Relaxed crystal structures

Li4Ni5Co3O16 (Cm), relaxed in r2SCAN+U:
{"group": "Cm", "cell": {"a": 9.681, "b": 5.592, "c": 9.359, "beta": 90.15}, "sites": [["Li", "2a", 0, 0, 0], ["Li", "2a", 0.0014, 0, 0.4997], ["Li", "2a", 0.3343, 0, 0.8953], ["Li", "2a", 0.668, 0, 0.3951], ["Ni", "2a", 0.334, 0, 0.4913], ["Ni", "2a", 0.6672, 0, 0.9922], ["Ni", "2a", 0.8312, 0, 0.7172], ["Ni", "4b", 0.4155, 0.2469, 0.2171], ["Co", "2a", 0.168, 0, 0.2159], ["Co", "4b", 0.0837, 0.2526, 0.7163], ["O", "2a", 0.1592, 0, 0.6115], ["O", "2a", 0.3357, 0, 0.1135], ["O", "2a", 0.4831, 0, 0.3335], ["O", "2a", 0.5167, 0, 0.8285], ["O", "2a", 0.6689, 0, 0.6117], ["O", "2a", 0.8417, 0, 0.1072], ["O", "2a", 0.9973, 0, 0.3128], ["O", "2a", 0.9974, 0, 0.8142], ["O", "4b", 0.0803, 0.2367, 0.1094], ["O", "4b", 0.2405, 0.275, 0.8314], ["O", "4b", 0.2574, 0.224, 0.3299], ["O", "4b", 0.4225, 0.2623, 0.609]]}
